Relaxed structures from a DFT study of W at the coincidence interface of Mo(110) with N-terminated WC-type TaN(0001)

They can include metastable forms and reference structures, such as a clean host or a free molecule. Learned potentials proposed many of the starting structures, and made any amorphous part.

A slab (Mo88N56Ta42W), relaxed in r2SCAN with the first 43 atoms held:
187
Lattice="0 7.7175 0 -13.6428 0 0 0 0 34.03" pbc="T T F"
Ta -7.311 0.34 13.397
Ta -13.247 1.516 13.412
Ta -2.503 2.002 13.376
Ta -5.38 2.527 13.371
Ta -8.296 3.112 13.43
Ta -0.578 4.255 13.393
Ta -3.467 4.739 13.373
Ta -6.343 5.292 13.394
Ta -12.262 6.477 13.447
Ta -1.54 6.986 13.381
Ta -4.421 7.488 13.366
Ta -10.272 0.92 13.471
Ta -11.268 3.704 13.487
Ta -9.288 5.874 13.455
N -6.949 1.996 14.668
N -7.91 4.771 14.691
N -5.987 6.945 14.685
N -8.869 7.511 14.684
N -12.034 0.483 14.808
N -1.248 0.929 14.797
N -4.09 1.382 14.767
N -9.873 2.564 14.752
N -13.005 3.226 14.801
N -2.207 3.646 14.785
N -5.044 4.138 14.751
N -0.305 5.943 14.792
N -3.147 6.373 14.777
N -10.993 5.407 14.867
Mo -2.553 1.939 16.229
Mo -5.4 2.187 16.242
Mo -0.736 4.326 16.245
Mo -3.5 4.634 16.224
Mo -1.613 6.983 16.233
Mo -4.436 7.294 16.222
Mo -13.432 1.659 16.27
Mo -9.119 4.539 16.331
Mo -6.352 4.677 16.347
Mo -12.505 6.724 16.314
Mo -10.798 1.793 16.408
Mo -8.129 2.03 16.39
Mo -9.86 7.12 16.394
Mo -7.203 7.239 16.376
Mo -11.783 4.179 16.456
N -1.131 0.949 6.517
N -4.055 1.506 6.498
N -6.982 2.056 6.526
N -12.826 3.148 6.547
N -2.105 3.708 6.507
N -5.031 4.263 6.503
N -7.957 4.809 6.542
N -0.157 5.907 6.531
N -3.08 6.466 6.499
N -6.007 7.019 6.512
N -11.853 0.388 6.557
N -9.905 2.596 6.564
N -10.879 5.349 6.565
N -8.931 7.561 6.554
Ta -2.457 2.037 7.529
Ta -5.387 2.59 7.528
Ta -3.432 4.795 7.524
Ta -6.365 5.345 7.542
Ta -1.482 6.996 7.541
Ta -4.41 7.552 7.521
Ta -7.344 0.38 7.556
Ta -10.271 0.921 7.597
Ta -13.181 1.476 7.572
Ta -8.321 3.133 7.576
Ta -11.241 3.676 7.599
Ta -0.509 4.236 7.557
Ta -9.297 5.885 7.591
Ta -12.211 6.433 7.587
N -1.173 0.915 9.124
N -4.11 1.458 9.104
N -7.05 2.009 9.132
N -2.151 3.668 9.113
N -5.091 4.213 9.109
N -8.026 4.768 9.15
N -0.197 5.879 9.139
N -3.129 6.421 9.106
N -6.071 6.968 9.118
N -11.9 0.367 9.166
N -9.968 2.568 9.173
N -12.867 3.125 9.156
N -10.934 5.325 9.175
N -8.999 7.526 9.162
Ta -7.361 0.352 10.521
Ta -13.203 1.473 10.536
Ta -2.483 2.011 10.494
Ta -5.409 2.554 10.493
Ta -8.336 3.112 10.542
Ta -0.533 4.226 10.519
Ta -3.458 4.762 10.489
Ta -6.385 5.311 10.509
Ta -1.508 6.977 10.504
Ta -4.433 7.515 10.487
Ta -10.284 0.916 10.566
Ta -11.256 3.676 10.572
Ta -9.31 5.872 10.559
Ta -12.229 6.434 10.555
N -4.101 1.441 11.929
N -2.164 3.663 11.944
N -5.073 4.197 11.937
N -3.132 6.407 11.933
N -6.044 6.954 11.939
N -11.914 0.385 12.007
N -1.191 0.92 11.956
N -7.023 2.002 11.95
N -9.959 2.572 12.016
N -12.885 3.145 11.994
N -8.001 4.765 11.974
N -10.94 5.336 12.027
N -0.218 5.893 11.973
N -8.981 7.523 11.99
Mo -0.847 0.584 18.5
Mo -6.306 0.71 18.495
Mo -3.576 0.685 18.473
Mo -1.767 3.197 18.495
Mo -7.241 3.281 18.494
Mo -4.484 3.278 18.48
Mo -13.59 5.701 18.544
Mo -8.166 5.826 18.525
Mo -2.665 5.803 18.477
Mo -5.401 5.853 18.477
Mo -11.803 0.549 18.596
Mo -9.061 0.659 18.605
Mo -12.706 3.111 18.619
Mo -9.974 3.193 18.625
Mo -10.878 5.726 18.612
Mo -2.689 1.95 20.734
Mo -5.418 1.977 20.74
Mo -3.602 4.536 20.727
Mo -4.501 7.117 20.733
Mo -1.786 7.083 20.743
Mo -13.617 1.92 20.777
Mo -10.869 1.914 20.819
Mo -8.129 1.937 20.789
Mo -11.797 4.482 20.81
Mo -9.036 4.496 20.796
Mo -6.319 4.543 20.76
Mo -0.882 4.506 20.762
Mo -12.702 7.059 20.787
Mo -9.954 7.058 20.802
Mo -7.217 7.096 20.77
Mo -11.794 0.636 23.009
Mo -3.606 0.64 22.953
Mo -0.882 0.64 22.985
Mo -9.045 0.651 23.006
Mo -6.322 0.65 22.981
Mo -12.703 3.209 23.008
Mo -9.967 3.217 23.01
Mo -7.223 3.237 23.01
Mo -4.509 3.213 22.971
Mo -1.8 3.215 22.983
Mo -13.619 5.785 22.998
Mo -10.869 5.786 23.018
Mo -8.14 5.802 23.016
Mo -5.429 5.781 22.983
Mo -2.695 5.789 22.964
Mo -13.614 1.929 25.246
Mo -8.149 1.917 25.181
Mo -5.436 1.95 25.213
Mo -2.694 1.944 25.198
Mo -11.79 4.495 25.249
W -3.624 4.531 25.216
Mo -0.879 4.506 25.232
Mo -9.967 7.053 25.23
Mo -7.199 7.064 25.238
Mo -4.498 7.084 25.161
Mo -1.798 7.095 25.242
Mo -10.867 1.901 25.265
Mo -9.03 4.473 25.253
Mo -6.317 4.505 25.267
Mo -12.704 7.069 25.251
Mo -3.691 0.695 27.342
Mo -9.96 3.142 27.327
Mo -1.822 3.226 27.339
Mo -4.412 3.269 27.331
Mo -8.26 5.694 27.341
Mo -2.721 5.843 27.321
Mo -11.79 0.606 27.364
Mo -8.983 0.551 27.362
Mo -0.895 0.67 27.357
Mo -12.678 3.226 27.363
Mo -10.867 5.765 27.356
Mo -0.007 5.769 27.358
Mo -6.756 1.749 27.522
Mo -5.889 7.153 27.535

A slab (Mo88N56Ta42W), relaxed in r2SCAN with the first 43 atoms held:
187
Lattice="0 7.7175 0 -13.6428 0 0 0 0 34.03" pbc="T T F"
Ta -7.311 0.34 13.397
Ta -13.247 1.516 13.412
Ta -2.503 2.002 13.376
Ta -5.38 2.527 13.371
Ta -8.296 3.112 13.43
Ta -0.578 4.255 13.393
Ta -3.467 4.739 13.373
Ta -6.343 5.292 13.394
Ta -12.262 6.477 13.447
Ta -1.54 6.986 13.381
Ta -4.421 7.488 13.366
Ta -10.272 0.92 13.471
Ta -11.268 3.704 13.487
Ta -9.288 5.874 13.455
N -6.949 1.996 14.668
N -7.91 4.771 14.691
N -5.987 6.945 14.685
N -8.869 7.511 14.684
N -12.034 0.483 14.808
N -1.248 0.929 14.797
N -4.09 1.382 14.767
N -9.873 2.564 14.752
N -13.005 3.226 14.801
N -2.207 3.646 14.785
N -5.044 4.138 14.751
N -0.305 5.943 14.792
N -3.147 6.373 14.777
N -10.993 5.407 14.867
Mo -2.553 1.939 16.229
Mo -5.4 2.187 16.242
Mo -0.736 4.326 16.245
Mo -3.5 4.634 16.224
Mo -1.613 6.983 16.233
Mo -4.436 7.294 16.222
Mo -13.432 1.659 16.27
Mo -9.119 4.539 16.331
Mo -6.352 4.677 16.347
Mo -12.505 6.724 16.314
Mo -10.798 1.793 16.408
Mo -8.129 2.03 16.39
Mo -9.86 7.12 16.394
Mo -7.203 7.239 16.376
Mo -11.783 4.179 16.456
N -1.131 0.949 6.517
N -4.055 1.506 6.498
N -6.982 2.056 6.526
N -12.826 3.148 6.547
N -2.105 3.708 6.507
N -5.03 4.263 6.503
N -7.956 4.809 6.543
N -0.157 5.907 6.531
N -3.079 6.466 6.499
N -6.007 7.019 6.512
N -11.853 0.388 6.557
N -9.904 2.596 6.564
N -10.878 5.349 6.565
N -8.931 7.561 6.554
Ta -2.457 2.037 7.529
Ta -5.387 2.59 7.528
Ta -3.432 4.795 7.524
Ta -6.365 5.345 7.542
Ta -1.482 6.996 7.541
Ta -4.41 7.552 7.521
Ta -7.344 0.38 7.556
Ta -10.27 0.921 7.597
Ta -13.181 1.476 7.572
Ta -8.321 3.133 7.576
Ta -11.241 3.676 7.6
Ta -0.509 4.236 7.557
Ta -9.296 5.885 7.591
Ta -12.211 6.433 7.588
N -1.173 0.915 9.124
N -4.11 1.458 9.104
N -7.05 2.009 9.132
N -2.151 3.668 9.113
N -5.091 4.213 9.109
N -8.026 4.768 9.15
N -0.197 5.879 9.139
N -3.129 6.421 9.106
N -6.071 6.968 9.118
N -11.9 0.367 9.166
N -9.968 2.568 9.173
N -12.867 3.125 9.156
N -10.934 5.325 9.175
N -8.999 7.526 9.162
Ta -7.361 0.352 10.521
Ta -13.203 1.473 10.536
Ta -2.483 2.011 10.494
Ta -5.409 2.554 10.493
Ta -8.336 3.112 10.542
Ta -0.534 4.226 10.519
Ta -3.458 4.762 10.489
Ta -6.385 5.311 10.509
Ta -1.508 6.977 10.504
Ta -4.433 7.515 10.487
Ta -10.284 0.916 10.566
Ta -11.256 3.676 10.572
Ta -9.31 5.872 10.559
Ta -12.229 6.434 10.555
N -4.101 1.441 11.929
N -2.164 3.663 11.944
N -5.073 4.197 11.937
N -3.132 6.407 11.933
N -6.044 6.954 11.939
N -11.914 0.385 12.007
N -1.191 0.92 11.956
N -7.022 2.002 11.95
N -9.959 2.572 12.016
N -12.886 3.145 11.994
N -8.001 4.765 11.974
N -10.94 5.336 12.027
N -0.218 5.894 11.973
N -8.981 7.523 11.99
Mo -0.849 0.583 18.5
Mo -6.307 0.709 18.496
Mo -3.577 0.685 18.473
Mo -1.768 3.196 18.495
Mo -7.242 3.28 18.494
Mo -4.485 3.276 18.481
Mo -13.592 5.7 18.544
Mo -8.168 5.825 18.525
Mo -2.667 5.802 18.479
Mo -5.402 5.852 18.477
Mo -11.805 0.548 18.596
Mo -9.064 0.657 18.604
Mo -12.709 3.11 18.62
Mo -9.976 3.192 18.626
Mo -10.881 5.725 18.612
Mo -2.693 1.948 20.737
Mo -5.419 1.975 20.739
Mo -3.604 4.534 20.728
Mo -4.505 7.114 20.734
Mo -1.79 7.08 20.745
Mo -13.621 1.917 20.777
Mo -10.873 1.912 20.818
Mo -8.133 1.935 20.788
Mo -11.801 4.481 20.811
Mo -9.041 4.494 20.795
Mo -6.322 4.541 20.758
Mo -0.886 4.503 20.762
Mo -12.706 7.057 20.788
Mo -9.957 7.057 20.803
Mo -7.222 7.095 20.767
Mo -11.798 0.633 23.011
Mo -9.052 0.649 23.005
Mo -6.327 0.647 22.979
Mo -3.609 0.638 22.955
Mo -0.888 0.638 22.988
Mo -12.708 3.207 23.01
Mo -9.974 3.214 23.009
Mo -7.228 3.233 23.005
Mo -4.516 3.211 22.975
Mo -1.804 3.212 22.985
Mo -13.625 5.782 23.001
Mo -10.875 5.784 23.02
Mo -8.143 5.798 23.015
Mo -5.432 5.779 22.978
Mo -2.699 5.785 22.965
Mo -13.618 1.927 25.249
Mo -8.153 1.919 25.179
Mo -5.441 1.94 25.208
Mo -2.701 1.944 25.205
Mo -9.036 4.468 25.249
Mo -3.63 4.529 25.221
Mo -0.884 4.502 25.238
Mo -9.97 7.05 25.234
Mo -7.208 7.063 25.23
Mo -4.503 7.076 25.156
Mo -1.803 7.093 25.244
Mo -10.873 1.899 25.267
Mo -11.797 4.493 25.252
W -6.326 4.502 25.278
Mo -12.71 7.067 25.254
Mo -3.697 0.695 27.338
Mo -9.967 3.14 27.333
Mo -1.819 3.224 27.339
Mo -4.458 3.301 27.3
Mo -8.218 5.663 27.321
Mo -2.723 5.845 27.319
Mo -8.985 0.549 27.358
Mo -11.793 0.601 27.368
Mo -0.9 0.669 27.36
Mo -12.681 3.221 27.366
Mo -10.874 5.76 27.352
Mo -0.013 5.77 27.362
Mo -6.77 1.768 27.511
Mo -5.881 7.143 27.518
